Relaxed surfaces of TiW3P4 (P-6m2)

Miller indices refer to the conventional cell with roughly a = 6.5 Å, c = 3.2 Å. A slab's termination, or an adsorbate's site, needn't be the most stable one. Unless it was free, the lattice is the bulk crystal's, which may come from another functional.

A (20-21) slab (20 P, 5 Ti and 15 W atoms), relaxed in r2SCAN with the first 8 atoms held:
40
Lattice="6.4988 0 0 3.2494 8.5092 0 0 0 23.5402" pbc="T T F"
P 3.249 2.437 11.593
P 6.499 2.434 11.597
P 4.87 6.694 11.591
P 8.128 6.694 11.591
Ti 0 0 11.945
W 4.879 4.256 11.943
W 8.119 4.256 11.943
W 6.499 8.505 11.949
P 3.249 6.142 7.21
P 1.603 1.776 7.313
P 4.896 1.776 7.313
P 6.499 6.055 7.341
Ti 3.249 3.57 7.78
W 6.499 3.546 7.89
W 4.853 7.83 7.861
W 8.145 7.83 7.861
P 3.249 0.026 9.491
P 6.499 0.013 9.5
P 1.649 4.279 9.451
P 4.85 4.279 9.451
W 1.627 1.853 9.806
W 4.872 1.853 9.806
Ti 3.249 6.114 9.804
W 6.499 6.091 9.818
P 3.249 4.866 13.642
P 1.619 0.628 13.662
P 4.88 0.628 13.662
P 6.499 4.891 13.708
W 3.249 2.41 14.05
Ti 6.499 2.452 14.126
W 4.874 6.685 14.083
W 8.123 6.685 14.083
W 1.349 0.623 15.947
W 5.15 0.623 15.947
W 3.249 4.78 15.931
P 6.499 7.419 15.957
P 1.685 2.999 16.122
P 4.814 2.999 16.122
Ti 6.499 4.937 16.065
P 3.249 7.121 16.154

A (10-10) slab (12 P, 3 Ti and 9 W atoms), relaxed in r2SCAN with the first 8 atoms held:
24
Lattice="3.191 0 0 0 6.4988 0 0 0 29.7533" pbc="T T F"
W 0 0 13.004
Ti 0 3.249 12.998
P 1.596 1.629 13.934
P 1.596 4.87 13.934
W 0 1.62 15.809
W 0 4.879 15.809
P 1.596 0 16.755
P 1.596 3.249 16.75
Ti 0 0 7.545
W 0 3.249 7.589
P 1.596 1.623 8.246
P 1.596 4.876 8.246
W 0 1.609 10.147
W 0 4.889 10.147
P 1.596 0 11.12
P 1.596 3.249 11.103
Ti 0 0 18.634
W 0 3.249 18.638
P 1.596 1.62 19.56
P 1.596 4.879 19.56
W 0 1.652 21.387
W 0 4.847 21.387
P 1.596 0 22.404
P 1.596 3.249 22.47

A (30-31) slab (28 P, 7 Ti and 21 W atoms), relaxed in r2SCAN with the first 24 atoms held:
56
Lattice="6.4988 0 0 3.2494 11.1049 0 0 0 25.2587" pbc="T T F"
P 4.87 6.505 10.604
P 8.128 6.505 10.604
Ti 3.249 8.354 10.607
W 6.499 8.351 10.612
P 3.249 2.326 11.415
P 6.499 2.324 11.42
W 1.62 4.178 11.413
W 4.879 4.178 11.413
Ti 0 0 12.224
P 4.87 9.255 12.222
P 8.128 9.255 12.222
W 6.499 11.102 12.229
P 3.249 5.077 13.033
P 6.499 5.074 13.037
W 4.879 6.929 13.03
W 8.119 6.929 13.03
P 1.62 0.901 13.839
P 4.878 0.901 13.839
W 3.249 2.748 13.846
Ti 6.499 2.751 13.841
P 3.249 7.828 14.65
W 4.879 9.68 14.647
W 8.119 9.68 14.647
P 6.499 7.825 14.654
P 1.6 0.784 7.33
P 4.899 0.784 7.33
Ti 3.249 2.533 7.572
W 6.499 2.594 7.692
P 3.249 7.901 8.007
P 6.499 7.817 8.167
W 4.856 9.65 8.362
W 8.142 9.65 8.362
P 1.658 3.787 8.898
P 4.841 3.787 8.898
W 6.499 5.505 9.137
Ti 3.249 5.602 9.055
W 1.647 1.424 9.755
W 4.852 1.424 9.755
P 3.249 10.647 9.838
P 6.499 10.662 9.818
P 1.614 3.685 15.392
P 4.885 3.685 15.392
W 3.249 5.497 15.454
Ti 6.499 5.562 15.529
W 1.623 1.363 16.233
W 4.876 1.363 16.233
P 3.249 10.573 16.433
P 6.499 10.6 16.418
W 3.249 8.23 16.902
Ti 6.499 8.255 16.967
P 4.81 6.457 17.302
P 8.187 6.457 17.302
W 1.693 4.073 17.663
W 4.806 4.073 17.663
P 3.249 2.298 17.921
P 6.499 2.401 17.863

A (40-41) slab (36 P, 9 Ti and 27 W atoms), relaxed in r2SCAN with the first 24 atoms held:
72
Lattice="6.4988 0 0 3.2494 13.9498 0 0 0 25.2612" pbc="T T F"
W 3.249 2.918 11.24
Ti 6.499 2.92 11.235
W 4.879 9.896 11.232
W 8.119 9.896 11.232
P 1.62 1.082 11.447
P 4.878 1.082 11.447
P 3.249 8.056 11.449
P 6.499 8.054 11.454
W 3.249 5.837 12.527
Ti 6.499 5.84 12.522
W 4.879 12.816 12.52
W 8.119 12.816 12.52
P 1.62 4.002 12.735
P 4.878 4.002 12.735
P 3.249 10.976 12.737
P 6.499 10.974 12.741
W 1.63 1.786 13.807
W 4.869 1.786 13.807
W 3.249 8.757 13.815
Ti 6.499 8.759 13.81
P 1.62 6.922 14.022
P 4.878 6.922 14.022
P 3.249 13.896 14.024
P 6.499 13.894 14.029
P 3.249 13.129 7.371
P 1.609 6.07 7.535
P 4.89 6.07 7.535
Ti 3.249 7.841 7.586
P 6.499 13.024 7.572
W 1.64 0.908 7.698
W 4.859 0.908 7.698
W 6.499 7.898 7.709
P 6.499 2.293 8.679
Ti 3.249 11.03 8.732
W 1.635 3.989 8.804
W 4.864 3.989 8.804
P 4.837 9.209 8.784
P 8.161 9.209 8.784
W 6.499 10.935 8.835
P 3.249 2.236 8.866
Ti 6.499 0.006 9.858
W 1.648 6.983 9.895
W 4.851 6.983 9.895
W 6.499 13.934 9.935
P 3.249 5.141 10.19
P 6.499 5.105 10.19
P 4.869 12.091 10.169
P 8.128 12.091 10.169
W 1.642 4.732 15.095
W 4.857 4.732 15.095
W 3.249 11.701 15.092
Ti 6.499 11.728 15.136
P 6.499 2.883 15.222
P 3.249 2.886 15.289
P 4.884 9.856 15.252
P 8.114 9.856 15.252
Ti 3.249 0.691 16.391
W 6.499 0.66 16.365
W 4.864 7.659 16.352
W 8.134 7.659 16.352
P 3.249 5.816 16.754
P 6.499 5.834 16.757
P 4.823 12.756 16.75
P 8.175 12.756 16.75
W 6.499 3.563 17.414
W 4.802 10.483 17.477
W 8.195 10.483 17.477
Ti 3.249 3.554 17.565
P 1.564 1.874 17.895
P 4.935 1.874 17.895
P 3.249 8.752 17.937
P 6.499 8.849 17.86

A (11-21) slab (20 P, 5 Ti and 15 W atoms), relaxed in r2SCAN with the first 16 atoms held:
40
Lattice="7.2399 0 0 -1.5103 7.0806 0 0 0 24.9918" pbc="T T F"
P 6.489 0.559 10.785
Ti 1.406 1.738 10.789
P 2.11 4.094 10.792
W 4.267 5.282 10.789
P 3.564 1.43 11.927
W 5.73 2.603 11.93
P -0.807 4.967 11.927
W 1.359 6.148 11.923
P 0.655 2.297 13.062
Ti 2.813 3.476 13.065
P 3.516 5.832 13.068
W 5.673 7.02 13.065
W 4.276 0.806 14.2
P 4.971 3.168 14.204
W -0.104 4.341 14.207
P 0.599 6.705 14.204
P -0.698 4.933 7.246
P 3.609 1.423 7.326
W 5.68 2.646 7.614
W 1.403 6.058 7.62
P 0.707 2.323 8.333
P 3.649 5.765 8.309
W 2.845 3.5 8.578
Ti 5.725 7.016 8.553
W 4.362 0.81 9.655
P 4.99 3.224 9.714
W -0.047 4.408 9.655
P 0.636 6.774 9.67
P 6.441 0.529 15.341
P 2.089 4.053 15.286
W 1.403 1.658 15.355
Ti 4.286 5.22 15.374
W 5.725 2.589 16.402
W 1.418 6.076 16.389
P 3.652 1.304 16.65
P -0.712 4.894 16.622
W 2.853 3.474 17.369
Ti 5.695 7.06 17.475
P 0.642 2.327 17.648
P 3.452 5.753 17.761

A (11-21) slab (40 P, 10 Ti and 30 W atoms), relaxed in r2SCAN:
80
Lattice="9.1085 0 0 0 11.2562 0 0 0 26.1299" pbc="T T F"
P 6.916 0.929 7.248
P 2.224 0.93 7.342
Ti 4.454 11.169 7.526
W 9.04 11.162 7.677
P 1.324 9.229 8.24
P 5.788 9.158 8.251
P 1.078 3.704 8.433
P 5.655 3.729 8.452
W 3.305 2.686 8.643
W 8.091 8.773 8.649
W 7.886 2.691 8.651
W 3.546 8.631 8.721
P 4.567 6.574 9.435
P 9.031 6.583 9.413
Ti 2.191 5.612 9.647
W 2.313 11.225 9.64
P 4.564 0.919 9.656
P 9.094 0.936 9.743
W 6.77 5.578 9.701
Ti 6.826 11.227 9.655
W 5.694 2.81 10.765
W 1.15 2.855 10.77
P 3.407 3.803 10.75
P 7.961 3.787 10.799
W 1.151 8.452 10.779
W 5.732 8.468 10.795
P 3.425 9.417 10.877
P 7.991 9.427 10.852
P 2.268 0.945 11.945
W 0.004 5.681 11.871
Ti 4.55 5.659 11.854
P 2.28 6.598 11.87
P 6.814 6.59 11.882
W 4.548 0.038 11.968
Ti 9.094 0.021 11.998
P 6.828 0.946 11.962
W 3.39 2.818 13.03
W 7.927 2.818 13.059
P 1.119 3.773 13.058
P 5.664 3.764 13.064
W 3.4 8.446 13.1
W 7.971 8.446 13.071
P 1.126 9.392 13.065
P 5.671 9.402 13.072
Ti 6.805 5.649 14.132
P 9.084 0.962 14.247
W 2.242 5.666 14.162
P 4.522 6.573 14.185
P 9.071 6.574 14.168
Ti 2.24 0.031 14.276
W 6.786 0.053 14.259
P 4.51 0.97 14.26
W 1.058 2.84 15.334
P 3.365 3.789 15.253
P 7.907 3.799 15.278
P 7.937 9.415 15.331
W 5.639 2.824 15.351
W 1.096 8.438 15.364
W 5.64 8.483 15.36
P 3.383 9.431 15.38
P 6.805 6.564 16.387
W 0.02 11.206 16.429
W 4.477 5.596 16.49
Ti 9.072 5.598 16.475
P 2.227 6.547 16.474
Ti 4.599 11.24 16.483
P 2.223 0.946 16.695
P 6.868 0.954 16.717
W 3.245 3.003 17.408
W 7.808 3.145 17.481
W 3.485 8.314 17.486
W 8.013 8.319 17.479
P 5.713 9.332 17.697
P 1.135 9.357 17.678
P 1.002 3.53 17.879
P 5.466 3.601 17.89
W 6.858 5.534 18.453
Ti 2.336 5.541 18.604
P 4.567 6.558 18.788
P 8.982 6.557 18.881
